Relaxed point defects in Ga3AlAs4 (P-43m)

Each is one defect in a periodic cell, named by the atoms that it adds and removes. Nearby atoms may have rearranged, and its site needn't be the most stable one. Unless it was free, the lattice is the bulk crystal's, which may come from another functional.

N in place of one Al atom (Al5As24Ga18N, charge -1, atomic moments summing to 0.6 μB), loosely relaxed in HSE06:
48
Lattice="-5.6701 -5.6701 5.6701 -5.6701 5.6701 5.6701 -5.6701 0 -11.3403" pbc="T T T"
As -7.049 1.45 -7.121
As -10.123 4.213 -6.874
Al -5.656 0.026 -5.685
Ga -8.504 2.813 -5.653
Ga -8.552 -2.824 -5.626
N -11.315 5.13 -5.644
As -12.526 4.205 -4.454
As -10.03 -4.307 -4.375
As -7.066 -1.392 -4.261
As -9.893 1.372 -4.247
Ga -11.287 -2.826 -2.903
Ga -5.646 -2.794 -2.831
Ga -8.471 -0.008 -2.815
Ga -2.764 0.132 -2.786
Ga -11.291 2.811 -2.844
As -9.906 4.294 -1.45
As -7.079 -4.221 -1.431
As -9.924 -1.394 -1.421
As -4.204 -1.369 -1.428
As -12.779 1.458 -1.403
As -7.068 1.451 -1.417
Ga -8.498 -2.806 -0.013
Al -11.345 0.029 -0.015
Al -5.637 0.038 -0.007
Ga -8.491 2.887 -0.008
As -9.918 -4.221 1.406
As -12.777 -1.375 1.404
As -7.072 -1.377 1.385
As -9.919 1.452 1.398
As -4.21 1.472 1.388
As -7.081 4.299 1.439
Ga -2.694 0.032 2.695
Ga -11.346 -2.795 2.811
Ga -8.525 -0.007 2.796
Ga -14.223 0.11 2.765
Ga -5.696 2.826 2.842
Ga -5.726 -2.806 2.871
As -9.942 -1.378 4.244
As -4.182 -1.379 4.181
As -7.099 1.374 4.224
As -6.971 -4.27 4.348
Ga -8.451 -2.806 5.592
Ga -8.48 2.822 5.633
Al -11.34 0.039 5.671
Al -5.662 -0.018 5.661
As -7.147 -1.376 7.138
As -9.943 1.465 7.106
Ga -8.633 0.032 8.628

N in place of one Al atom (Al5As24Ga18N, charge -2), loosely relaxed in HSE06:
48
Lattice="-5.6701 -5.6701 5.6701 -5.6701 5.6701 5.6701 -5.6701 0 -11.3403" pbc="T T T"
Ga -8.4 -0.123 -8.583
As -7.055 1.337 -7.088
As -10.106 4.285 -6.895
N -10.874 -4.252 -6.126
Ga -8.567 2.777 -5.801
Ga -8.508 -2.793 -5.696
Al -5.587 -0.007 -5.64
As -10.128 -4.141 -4.456
As -7.052 -1.401 -4.251
As -9.941 1.41 -4.242
As -4.126 1.345 -4.142
Ga -11.476 2.834 -2.903
Ga -5.66 2.809 -2.852
Ga -11.427 -2.824 -2.836
Ga -8.517 -0.012 -2.844
Ga -2.635 -0.089 -2.653
As -4.213 -1.497 -1.376
As -9.931 -1.45 -1.416
As -12.809 1.38 -1.418
As -7.079 1.395 -1.416
As -9.964 4.188 -1.447
Ga -8.503 -2.888 -0.01
Al -11.381 -0.026 -0.01
Al -5.632 -0.024 -0.021
Ga -8.502 2.833 0.005
As -12.786 -1.504 1.359
As -7.09 -1.421 1.374
As -4.212 1.35 1.415
As -9.937 1.386 1.407
As -7.022 4.176 1.445
Ga -14.347 -0.087 2.643
Ga -5.64 -2.803 2.822
Ga -8.496 -0.015 2.835
Ga -11.347 2.813 2.844
Ga -5.533 2.787 2.9
As -4.232 -1.367 4.224
As -12.854 1.336 4.151
As -9.923 -1.437 4.255
As -7.092 1.407 4.26
As -6.872 -4.14 4.451
Al -11.389 -0.016 5.643
Ga -8.495 -2.815 5.744
Al -5.676 -0.017 5.675
Ga -8.433 2.823 5.803
As -6.915 4.37 6.913
As -7.141 -1.341 7.143
As -9.958 1.368 7.091
Ga -8.674 -0.098 8.639

N in place of one Al atom (Al5As24Ga18N, charge -3, atomic moments summing to 0.6 μB), loosely relaxed in HSE06:
48
Lattice="-5.6701 -5.6701 5.6701 -5.6701 5.6701 5.6701 -5.6701 0 -11.3403" pbc="T T T"
Ga -8.321 -0.08 -8.644
As -9.804 -1.377 -7.111
As -6.992 1.372 -7.112
As -9.998 4.337 -6.903
Ga -8.485 2.816 -5.781
Al -11.281 -0.006 -5.679
Ga -8.542 -2.912 -5.616
Al -5.604 -0.007 -5.647
As -10.07 -4.389 -4.425
As -7.079 -1.433 -4.268
As -9.897 1.437 -4.256
As -12.684 -1.372 -4.183
As -4.168 1.322 -4.137
Ga -11.462 2.971 -2.996
Ga -11.211 -2.903 -2.885
Ga -8.496 -0.008 -2.837
Ga -14.165 -0.106 -2.692
Ga -2.713 -0.206 -2.558
As -4.365 -1.551 -1.369
As -9.895 -1.431 -1.385
As -12.722 1.442 -1.421
As -7.061 1.401 -1.4
As -9.926 4.227 -1.444
N -1.621 -0.15 -0.885
Al -11.345 -0.005 -0.004
Al -5.651 -0.016 0.034
Ga -8.493 2.851 -0.006
Ga -8.512 -2.874 0.068
As -1.255 -1.115 0.938
As -12.751 -1.443 1.411
As -9.906 1.398 1.423
As -4.222 1.399 1.448
As -7.047 -1.455 1.474
As -7.047 4.217 1.459
Ga -14.264 0.033 2.749
Ga -11.303 -2.851 2.826
Ga -11.404 2.775 2.832
Ga -5.527 -2.865 2.876
Ga -8.469 -0.001 2.87
Ga -5.536 2.874 2.917
As -9.943 -1.374 4.29
As -12.814 1.372 4.258
As -7.051 1.426 4.267
As -7.098 -4.043 4.367
Al -11.363 0.027 5.712
Ga -8.459 2.854 5.741
Ga -8.529 -2.725 5.791
As -9.844 1.35 7.128

N in place of one Al atom (Al5As24Ga18N, charge -4), loosely relaxed in HSE06:
48
Lattice="-5.6701 -5.6701 5.6701 -5.6701 5.6701 5.6701 -5.6701 0 -11.3403" pbc="T T T"
Ga -8.211 -0.176 -8.718
As -9.739 -1.345 -7.096
As -6.998 1.346 -7.128
As -9.984 4.303 -6.909
Ga -8.5 2.762 -5.753
Al -11.231 0.007 -5.652
Al -5.598 -0.01 -5.667
Ga -8.535 -2.93 -5.596
As -10.062 -4.39 -4.388
As -7.071 -1.432 -4.273
As -12.655 -1.361 -4.163
As -9.941 1.48 -4.18
As -4.185 1.296 -4.137
Ga -11.667 3.094 -3.003
Ga -11.201 -2.903 -2.847
Ga -8.511 -0.011 -2.846
Ga -5.617 2.807 -2.807
Ga -14.152 -0.095 -2.668
Ga -2.772 -0.302 -2.59
As -4.406 -1.602 -1.351
As -12.709 1.406 -1.359
As -7.067 1.381 -1.4
As -9.943 4.181 -1.437
As -9.894 -1.424 -1.348
N -1.563 -0.049 -1.077
Al -11.366 -0.039 0.049
Al -5.648 -0.01 0.037
Ga -8.489 2.838 -0.009
Ga -8.505 -2.88 0.101
As -1.189 -0.931 0.636
As -9.91 1.392 1.439
As -4.191 1.375 1.447
As -12.766 -1.487 1.451
As -7.03 -1.442 1.486
As -7.036 4.18 1.459
Ga -14.279 0 2.787
Ga -11.437 2.748 2.837
Ga -5.498 -2.815 2.945
Ga -8.469 -0.007 2.886
Ga -5.518 2.835 2.91
As -7.312 -3.918 4.102
As -9.938 -1.364 4.33
As -12.825 1.346 4.29
As -7.037 1.407 4.285
Ga -8.491 -2.722 5.813
Al -11.348 0.045 5.753
Ga -8.412 2.892 5.759
As -9.82 1.395 7.163

Ti in place of one Ga atom (Al6As24Ga17Ti, charge +1), relaxed in r2SCAN:
48
Lattice="-5.6701 -5.6701 5.6701 -5.6701 5.6701 5.6701 -5.6701 0 -11.3403" pbc="T T T"
As -7.103 1.394 -7.08
Ga -8.483 -2.815 -5.689
Al -5.644 -0.009 -5.658
Ga -8.527 2.853 -5.65
As -9.912 -4.269 -4.253
As -7.078 -1.417 -4.251
As -9.923 1.416 -4.247
Ga -8.472 0.023 -2.85
Ti -11.342 -2.823 -2.827
Ga -2.833 -0.009 -2.836
Ga -11.338 2.845 -2.834
As -9.898 -1.399 -1.391
As -4.249 -1.415 -1.414
As -12.756 1.42 -1.42
As -7.074 1.422 -1.414
As -9.917 4.244 -1.41
Ga -8.472 -2.863 0.026
Al -11.351 0.02 0.017
Al -5.667 -0.005 -0.003
Al -0.026 -0.006 -0.011
Ga -8.495 2.829 0.002
As -9.917 -4.252 1.425
As -12.749 -1.421 1.416
As -7.083 -1.41 1.42
As -9.913 1.419 1.419
As -4.265 1.417 1.42
As -7.087 4.254 1.413
Ga -11.33 -2.832 2.838
Ga -5.672 -2.835 2.83
Ga -8.5 0 2.834
Ga -2.857 -0.03 2.805
Ga -11.323 2.839 2.835
Ga -5.68 2.84 2.832
Ga -14.149 -0.026 2.865
As -7.089 -4.251 4.242
As -9.921 -1.407 4.248
As -12.738 1.418 4.25
As -7.087 1.419 4.25
As -4.26 -1.422 4.257
As -4.26 4.256 4.254
Ga -8.535 -2.864 5.641
Al -11.339 -0.005 5.674
Al -5.656 0.018 5.656
Ga -8.507 2.83 5.663
As -7.108 -1.404 7.064
As -9.928 1.421 7.081
As -7.088 4.243 7.081
Ga -8.532 0.022 8.521

Ti in place of one Ga atom (Al6As24Ga17Ti, charge -1, atomic moments summing to 1.6 μB), relaxed in r2SCAN:
48
Lattice="-5.6701 -5.6701 5.6701 -5.6701 5.6701 5.6701 -5.6701 0 -11.3403" pbc="T T T"
As -7.083 -1.409 -9.92
Ga -8.521 -0.028 -8.469
As -9.938 -1.437 -7.06
As -7.132 1.36 -7.036
Ga -8.48 -2.867 -5.678
Al -5.692 -0.021 -5.653
Ga -8.528 2.802 -5.661
As -9.878 -4.306 -4.299
As -4.242 1.408 -4.263
As -7.088 -1.434 -4.231
As -9.938 1.408 -4.237
Ti -11.341 -2.833 -2.832
Ga -5.676 -2.834 -2.809
Ga -8.487 0.015 -2.814
Ga -2.833 0.002 -2.836
Ga -11.339 2.838 -2.833
As -7.096 -4.261 -1.411
As -9.874 -1.367 -1.367
As -4.249 -1.412 -1.408
As -12.739 1.408 -1.431
As -7.058 1.436 -1.417
As -9.922 4.261 -1.419
Ga -8.49 -2.813 0.012
Al -16.985 -0.018 -0.015
Al -11.312 0.017 0.011
Al -5.662 0.006 0.009
Ga -8.505 2.841 -0.011
As -12.74 -1.437 1.391
As -7.074 -1.409 1.437
As -9.92 1.446 1.436
As -4.237 1.409 1.414
As -7.085 4.257 1.41
Ga -11.326 -2.834 2.812
Ga -14.156 -0.025 2.8
Ga -8.503 0.012 2.833
Ga -5.658 2.837 2.811
Ga -5.681 -2.834 2.858
As -9.934 -1.408 4.232
As -7.084 1.443 4.232
As -4.246 4.239 4.233
As -7.094 -4.262 4.262
Ga -8.516 -2.812 5.654
Al -11.344 0.005 5.663
Al -5.694 0.016 5.661
Ga -8.498 2.841 5.678
As -7.133 -1.368 7.037
As -9.947 1.439 7.085
Ga -8.518 0.017 8.48

Ti in place of one Ga atom (Al6As24Ga17Ti, charge -3, atomic moments summing to 1.6 μB), relaxed in r2SCAN:
48
Lattice="-5.6701 -5.6701 5.6701 -5.6701 5.6701 5.6701 -5.6701 0 -11.3403" pbc="T T T"
As -7.075 -1.411 -9.914
Ga -8.528 -0.032 -8.474
As -9.943 -1.441 -7.061
As -7.168 1.344 -7.001
Ga -8.479 -2.877 -5.681
Ga -8.538 2.811 -5.66
Al -5.687 -0.02 -5.646
As -9.887 -4.281 -4.3
As -7.085 -1.443 -4.239
As -9.937 1.407 -4.228
Ti -11.366 -2.899 -2.793
Ga -5.674 -2.839 -2.812
Ga -8.487 0.001 -2.803
Ga -2.838 0.005 -2.837
Ga -11.336 2.813 -2.825
As -9.886 -1.407 -1.395
As -4.26 -1.394 -1.404
As -12.739 1.395 -1.44
As -7.061 1.461 -1.414
As -9.924 4.269 -1.426
Ga -8.482 -2.807 -0.001
Al -16.991 -0.007 -0.013
Al -11.3 0.003 -0.018
Al -5.664 0.026 0.004
Ga -8.51 2.86 -0.006
As -9.914 -4.255 1.402
As -12.731 -1.434 1.381
As -7.065 -1.388 1.433
As -9.923 1.434 1.424
As -4.243 1.406 1.422
As -7.078 4.276 1.41
Ga -11.323 -2.824 2.812
Ga -14.154 -0.01 2.781
Ga -8.495 0.021 2.831
Ga -5.662 2.842 2.816
Ga -5.682 -2.828 2.856
As -9.933 -1.388 4.232
As -7.076 1.435 4.242
As -4.253 4.245 4.241
As -7.098 -4.258 4.261
As -12.762 1.4 4.255
Ga -8.516 -2.802 5.67
Al -11.338 0.015 5.665
Al -5.69 0.002 5.677
Ga -8.492 2.862 5.667
As -7.092 -1.407 7.057
As -9.941 1.455 7.077
Ga -8.509 -0.003 8.453

Ti in place of one Ga atom (Al6As24Ga17Ti, atomic moments summing to 0.9 μB), relaxed in r2SCAN:
48
Lattice="-5.6701 -5.6701 5.6701 -5.6701 5.6701 5.6701 -5.6701 0 -11.3403" pbc="T T T"
As -7.137 1.378 -7.062
Ga -8.476 -2.841 -5.685
Al -5.663 -0.004 -5.668
Ga -8.534 2.828 -5.654
As -9.876 -4.285 -4.272
As -7.076 -1.417 -4.252
As -9.933 1.411 -4.239
Ti -11.34 -2.829 -2.827
Ga -5.665 -2.831 -2.829
Ga -8.471 0.022 -2.836
Ga -2.832 -0.005 -2.836
Ga -11.339 2.843 -2.833
As -9.866 -1.383 -1.391
As -4.249 -1.415 -1.413
As -12.747 1.412 -1.428
As -7.063 1.434 -1.42
As -9.913 4.254 -1.418
Ga -8.472 -2.836 0.012
Al -11.331 0.007 0.002
Al -5.668 0 -0.001
Al -0.005 -0.003 0.001
Ga -8.5 2.835 -0.004
As -9.907 -4.256 1.409
As -12.739 -1.435 1.4
As -7.079 -1.408 1.43
As -1.422 -1.418 1.419
As -9.92 1.427 1.421
As -4.255 1.408 1.418
As -7.084 4.254 1.413
Ga -11.32 -2.836 2.82
Ga -5.687 -2.836 2.849
Ga -14.145 -0.028 2.825
Ga -8.502 0.009 2.834
Ga -2.862 -0.032 2.845
Ga -5.666 2.839 2.827
As -9.927 -1.407 4.239
As -7.081 1.427 4.246
As -7.099 -4.256 4.26
As -4.27 -1.436 4.272
As -12.745 1.409 4.251
As -4.26 4.255 4.254
Ga -8.532 -2.834 5.654
Al -11.337 0.001 5.671
Al -5.677 0.006 5.67
Ga -8.502 2.833 5.67
As -7.139 -1.387 7.065
As -9.942 1.437 7.089
Ga -8.535 0.023 8.503

Ti in place of one Ga atom (Al6As24Ga17Ti, charge +1), relaxed in HSE06:
48
Lattice="-5.6701 -5.6701 5.6701 -5.6701 5.6701 5.6701 -5.6701 0 -11.3403" pbc="T T T"
As -7.095 1.41 -7.085
Ga -8.482 -2.812 -5.69
Al -5.646 -0.002 -5.662
Ga -8.524 2.859 -5.649
As -7.074 -1.416 -4.255
As -9.928 1.418 -4.254
As -9.92 -4.253 -4.247
As -4.247 1.414 -4.246
Ga -8.474 0.026 -2.862
Ti -11.343 -2.819 -2.827
Ga -2.83 -0.011 -2.835
Ga -11.337 2.844 -2.834
As -9.904 -1.401 -1.406
As -4.247 -1.42 -1.414
As -12.749 1.42 -1.415
As -7.077 1.416 -1.413
As -9.921 4.249 -1.41
Ga -8.48 -2.861 0.022
Al -11.348 0.016 0.015
Al -5.664 -0.005 -0.005
Al -0.021 -0.002 -0.005
Ga -8.501 2.827 0.001
As -12.746 -1.417 1.419
As -7.081 -1.411 1.414
As -9.915 1.413 1.422
As -4.259 1.416 1.416
As -7.086 4.249 1.412
Ga -11.332 -2.837 2.838
Ga -5.673 -2.837 2.829
Ga -8.501 -0.009 2.836
Ga -2.851 -0.023 2.808
Ga -11.327 2.835 2.837
Ga -5.678 2.835 2.831
Ga -14.157 -0.021 2.862
As -7.085 -4.256 4.246
As -7.088 1.415 4.249
As -9.926 -1.411 4.254
As -4.261 -1.42 4.255
As -12.745 1.417 4.252
As -4.264 4.254 4.256
Ga -8.526 -2.861 5.644
Al -11.343 -0.004 5.674
Al -5.659 0.015 5.656
Ga -8.505 2.826 5.666
As -7.101 -1.405 7.077
As -9.927 1.415 7.083
As -7.086 4.247 7.081
Ga -8.53 0.024 8.531

Ti in place of one Ga atom (Al6As24Ga17Ti, charge -1, atomic moments summing to 1.6 μB), relaxed in HSE06:
48
Lattice="-5.6701 -5.6701 5.6701 -5.6701 5.6701 5.6701 -5.6701 0 -11.3403" pbc="T T T"
As -7.083 -1.412 -9.922
Ga -8.519 -0.027 -8.47
As -9.939 -1.439 -7.063
As -7.131 1.348 -7.034
Ga -8.488 -2.869 -5.672
Al -5.694 -0.023 -5.651
Ga -8.516 2.799 -5.668
As -9.879 -4.315 -4.303
As -4.24 1.404 -4.266
As -7.086 -1.438 -4.228
As -9.932 1.413 -4.24
Ti -11.341 -2.829 -2.831
Ga -5.675 -2.832 -2.803
Ga -8.489 0.013 -2.812
Ga -2.831 -0.001 -2.835
Ga -11.337 2.834 -2.834
As -9.868 -1.358 -1.358
As -4.253 -1.406 -1.4
As -12.744 1.413 -1.43
As -7.061 1.441 -1.422
As -9.922 4.26 -1.417
Ga -8.49 -2.809 0.012
Al -16.982 -0.022 -0.015
Al -11.316 0.016 0.008
Al -5.669 0.013 0.008
Ga -8.51 2.837 -0.007
As -12.737 -1.438 1.394
As -7.073 -1.407 1.439
As -9.931 1.441 1.438
As -4.237 1.408 1.41
As -7.083 4.263 1.399
Ga -11.322 -2.835 2.809
Ga -14.159 -0.025 2.798
Ga -8.502 0.017 2.836
Ga -5.66 2.838 2.801
Ga -5.685 -2.834 2.86
As -9.935 -1.405 4.231
As -7.073 1.444 4.233
As -4.25 4.232 4.231
As -7.094 -4.265 4.267
As -12.768 1.407 4.258
Ga -8.517 -2.807 5.655
Al -11.338 0.014 5.663
Al -5.69 0.016 5.663
Ga -8.498 2.838 5.676
As -7.137 -1.359 7.028
As -9.944 1.441 7.093
Ga -8.517 0.011 8.481

Ti in place of one Ga atom (Al6As24Ga17Ti, charge -3, atomic moments summing to 1.6 μB), relaxed in HSE06:
48
Lattice="-5.6701 -5.6701 5.6701 -5.6701 5.6701 5.6701 -5.6701 0 -11.3403" pbc="T T T"
As -7.075 -1.403 -9.915
Ga -8.534 -0.038 -8.472
As -9.948 -1.444 -7.058
As -7.167 1.339 -7.008
Ga -8.48 -2.876 -5.682
Ga -8.532 2.802 -5.656
Al -5.692 -0.018 -5.646
As -9.875 -4.301 -4.309
As -7.086 -1.444 -4.237
As -9.945 1.404 -4.229
Ti -11.353 -2.88 -2.803
Ga -5.674 -2.842 -2.814
Ga -8.487 0.006 -2.808
Ga -2.835 0 -2.837
Ga -11.338 2.82 -2.824
As -9.868 -1.388 -1.372
As -4.261 -1.399 -1.409
As -12.737 1.395 -1.437
As -7.058 1.45 -1.413
As -9.926 4.273 -1.423
Ga -8.479 -2.809 0.01
Al -16.988 -0.013 -0.02
Al -11.299 0.01 -0.009
Al -5.659 0.023 0.006
Ga -8.508 2.856 -0.012
As -9.915 -4.258 1.404
As -12.729 -1.435 1.38
As -7.061 -1.389 1.434
As -9.916 1.441 1.425
As -4.239 1.409 1.418
As -7.078 4.266 1.412
Ga -11.325 -2.83 2.811
Ga -14.148 -0.015 2.787
Ga -8.494 0.023 2.832
Ga -5.659 2.838 2.818
Ga -5.685 -2.831 2.855
As -9.941 -1.387 4.227
As -7.082 1.442 4.245
As -4.246 4.237 4.242
As -7.099 -4.261 4.261
As -12.761 1.403 4.259
Ga -8.523 -2.796 5.656
Al -11.341 0.012 5.668
Al -5.695 0.004 5.673
Ga -8.495 2.869 5.671
As -7.118 -1.389 7.045
As -9.944 1.452 7.073
Ga -8.517 0.002 8.462

V in place of one Al atom (Al5As24Ga18V, charge +2), relaxed in r2SCAN:
48
Lattice="-5.6701 -5.6701 5.6701 -5.6701 5.6701 5.6701 -5.6701 0 -11.3403" pbc="T T T"
As -7.041 -1.373 -9.961
Ga -8.522 0.05 -8.48
As -7.09 1.436 -7.073
Ga -8.482 -2.814 -5.707
Al -5.676 0.002 -5.655
Ga -8.496 2.831 -5.618
As -9.954 -4.276 -4.279
As -7.089 -1.428 -4.25
As -9.915 1.403 -4.25
Ga -2.869 -0.037 -2.856
Ga -11.375 -2.811 -2.819
Ga -8.487 -0.009 -2.827
Ga -11.276 2.822 -2.819
Ga -5.68 2.829 -2.829
As -7.085 -4.244 -1.428
As -9.907 -1.429 -1.425
As -4.273 -1.409 -1.411
As -12.751 1.429 -1.429
As -7.089 1.417 -1.415
As -9.922 4.268 -1.405
Ga -8.508 -2.855 -0.002
Al -11.323 0.002 -0.016
Al -5.69 0 0.014
Ga -8.503 2.827 -0.002
As -9.927 -4.245 1.426
As -12.739 -1.406 1.41
As -7.105 -1.432 1.423
As -9.92 1.418 1.41
As -4.264 1.429 1.426
As -7.09 4.27 1.405
Ga -5.636 -2.812 2.816
Ga -8.525 -0.01 2.823
Ga -11.334 2.827 2.823
Ga -5.734 2.822 2.814
Ga -14.145 -0.037 2.855
As -9.924 -1.426 4.247
As -4.247 -1.412 4.248
As -7.094 1.4 4.245
As -7.058 -4.279 4.281
As -4.308 4.302 4.293
Ga -8.514 2.826 5.613
V -5.674 -5.655 5.674
Ga -8.53 -2.813 5.703
Al -11.336 0.002 5.654
Al -5.67 0.01 5.669
As -7.096 -1.407 7.091
As -9.923 1.434 7.075
Ga -8.489 0.051 8.476

V in place of one Al atom (Al5As24Ga18V, atomic moments summing to 1.8 μB), relaxed in r2SCAN:
48
Lattice="-5.6701 -5.6701 5.6701 -5.6701 5.6701 5.6701 -5.6701 0 -11.3403" pbc="T T T"
As -7.084 1.419 -7.091
Ga -8.496 -2.822 -5.677
Al -5.669 0.002 -5.674
Ga -8.502 2.831 -5.671
As -7.082 -1.412 -4.253
As -9.922 1.416 -4.254
As -9.915 -4.237 -4.245
Ga -11.342 -2.821 -2.83
Ga -5.668 -2.832 -2.838
Ga -8.502 0.004 -2.837
Ga -2.843 0.004 -2.843
Ga -11.334 2.831 -2.831
Ga -5.674 2.838 -2.836
As -7.084 -4.247 -1.415
As -9.918 -1.408 -1.414
As -4.254 -1.415 -1.42
As -12.757 1.417 -1.415
As -7.084 1.417 -1.417
As -9.919 4.257 -1.417
Ga -8.506 -2.833 -0.002
Al -11.343 0 0.002
Al -5.668 0.001 -0.002
V -0.006 0.005 0.005
Ga -8.506 2.836 -0.003
As -9.927 -4.247 1.411
As -12.757 -1.416 1.418
As -7.092 -1.41 1.411
As -1.43 -1.43 1.427
As -9.926 1.418 1.414
As -4.253 1.42 1.414
As -7.093 4.256 1.415
Ga -5.669 -2.822 2.826
Ga -14.169 0.004 2.839
Ga -8.509 0.003 2.832
Ga -2.843 0.003 2.841
Ga -5.677 2.834 2.828
As -7.096 -4.237 4.243
As -9.929 -1.41 4.249
As -4.248 4.247 4.247
As -4.256 -1.413 4.255
As -7.089 1.416 4.25
Ga -8.515 -2.821 5.67
Al -11.345 0 5.672
Al -5.673 0.003 5.671
Ga -8.511 2.829 5.667
As -7.089 -1.412 7.087
As -9.931 1.417 7.088
Ga -8.501 0.006 8.498

V in place of one Al atom (Al5As24Ga18V, charge -2, atomic moments summing to 2.9 μB), relaxed in r2SCAN:
48
Lattice="-5.6701 -5.6701 5.6701 -5.6701 5.6701 5.6701 -5.6701 0 -11.3403" pbc="T T T"
As -7.11 -1.413 -9.894
As -9.948 -1.451 -7.06
As -7.096 1.4 -7.114
Al -5.674 0.014 -5.699
Ga -8.508 2.852 -5.718
Ga -8.512 -2.866 -5.634
As -7.076 -1.392 -4.26
As -9.931 1.444 -4.264
As -9.891 -4.295 -4.232
Ga -11.299 -2.869 -2.854
Ga -8.513 0.024 -2.855
Ga -2.855 0.03 -2.869
Ga -5.672 -2.812 -2.824
Ga -14.152 -0.063 -2.842
Ga -11.388 2.836 -2.826
As -7.063 -4.227 -1.376
As -15.584 -1.386 -1.422
As -9.928 -1.387 -1.417
As -4.244 -1.407 -1.422
As -12.768 1.388 -1.403
As -7.085 1.431 -1.428
As -9.922 4.253 -1.425
Ga -8.503 -2.793 -0.002
Al -11.35 0.002 0.016
Al -5.664 0.014 -0.016
V -0.029 0.009 0.003
Ga -8.509 2.847 -0.003
As -9.945 -4.227 1.375
As -12.768 -1.412 1.423
As -7.085 -1.376 1.409
As -9.93 1.429 1.424
As -4.245 1.4 1.408
As -7.09 4.251 1.418
Ga -5.704 -2.856 2.837
Ga -11.34 -2.815 2.821
Ga -2.861 -0.057 2.844
Ga -8.498 0.026 2.849
Ga -5.624 2.851 2.837
Ga -14.154 0.032 2.862
As -7.119 -4.273 4.205
As -9.933 -1.393 4.256
As -7.08 1.443 4.263
Ga -8.496 -2.859 5.629
Al -11.335 0.014 5.698
Al -5.67 -0.009 5.669
Ga -8.507 2.849 5.714
As -7.057 -1.451 7.058
As -9.911 1.398 7.114

V in place of one Al atom (Al5As24Ga18V, charge -4, atomic moments summing to 3 μB), relaxed in r2SCAN:
48
Lattice="-5.6701 -5.6701 5.6701 -5.6701 5.6701 5.6701 -5.6701 0 -11.3403" pbc="T T T"
As -7.073 1.367 -7.143
As -9.939 4.264 -7.068
Al -5.665 0.021 -5.707
Ga -8.495 2.823 -5.748
Ga -8.52 -2.843 -5.618
As -7.068 -1.363 -4.253
As -9.936 1.443 -4.266
As -9.901 -4.273 -4.237
Ga -11.289 -2.851 -2.851
Ga -2.835 0.034 -2.853
Ga -5.68 -2.812 -2.824
Ga -14.17 -0.092 -2.812
Ga -8.521 0.043 -2.849
Ga -11.409 2.834 -2.832
As -7.069 -4.213 -1.362
As -9.931 -1.366 -1.398
As -4.235 -1.429 -1.417
As -12.784 1.384 -1.385
As -7.077 1.437 -1.423
As -9.928 4.242 -1.428
Ga -8.508 -2.784 0.004
Al -11.366 0.006 0.025
Al -5.651 0.006 -0.026
Ga -8.512 2.834 -0.004
As -9.946 -4.22 1.372
As -12.776 -1.432 1.414
As -7.081 -1.363 1.4
As -9.945 1.44 1.425
As -4.225 1.383 1.379
As -7.084 4.237 1.42
Ga -11.336 -2.815 2.824
Ga -5.717 -2.848 2.844
Ga -2.842 -0.093 2.809
Ga -14.164 0.038 2.849
Ga -8.494 0.046 2.843
Ga -5.602 2.832 2.828
As -7.103 -4.272 4.233
As -9.947 -1.362 4.25
As -4.28 -1.441 4.279
As -7.077 1.44 4.263
Ga -8.489 -2.84 5.611
V -5.673 -5.638 5.674
Al -11.346 0.021 5.707
Al -5.673 -0.019 5.67
Ga -8.515 2.823 5.738
As -7.063 -1.442 7.064
As -9.933 1.369 7.137
As -7.081 4.259 7.069

V in place of one Al atom (Al5As24Ga18V, charge -3, atomic moments summing to 3.4 μB), relaxed in r2SCAN:
48
Lattice="-5.6701 -5.6701 5.6701 -5.6701 5.6701 5.6701 -5.6701 0 -11.3403" pbc="T T T"
As -7.068 1.377 -7.136
V -11.339 -5.655 -5.67
Al -5.655 0.02 -5.698
Ga -8.499 2.817 -5.74
Ga -8.521 -2.845 -5.616
As -7.061 -1.37 -4.251
As -9.931 1.433 -4.264
As -9.913 -4.264 -4.242
Ga -11.289 -2.847 -2.85
Ga -5.671 -2.804 -2.815
Ga -14.181 -0.076 -2.812
Ga -8.512 0.03 -2.846
Ga -2.826 0.036 -2.844
Ga -11.407 2.821 -2.834
As -7.083 -4.219 -1.377
As -9.934 -1.358 -1.398
As -4.229 -1.419 -1.414
As -12.79 1.39 -1.385
As -7.076 1.436 -1.427
As -9.928 4.245 -1.432
Ga -8.506 -2.767 0.001
Al -11.365 0.014 0.027
Al -5.65 0.012 -0.029
Ga -8.508 2.849 -0.004
As -9.929 -4.221 1.38
As -12.781 -1.42 1.411
As -7.078 -1.358 1.4
As -9.939 1.439 1.425
As -4.223 1.388 1.382
As -7.086 4.241 1.427
Ga -11.344 -2.807 2.814
Ga -5.721 -2.848 2.849
Ga -2.831 -0.08 2.807
Ga -14.179 0.037 2.838
Ga -8.504 0.031 2.841
Ga -5.607 2.82 2.829
As -7.097 -4.266 4.244
As -9.953 -1.37 4.248
As -4.27 -1.446 4.271
As -7.083 1.431 4.262
As -4.263 4.242 4.265
Ga -8.491 -2.843 5.613
Al -11.358 0.02 5.699
Al -5.673 -0.022 5.67
Ga -8.513 2.817 5.735
As -7.07 -1.447 7.07
As -9.943 1.381 7.134
As -7.08 4.241 7.07
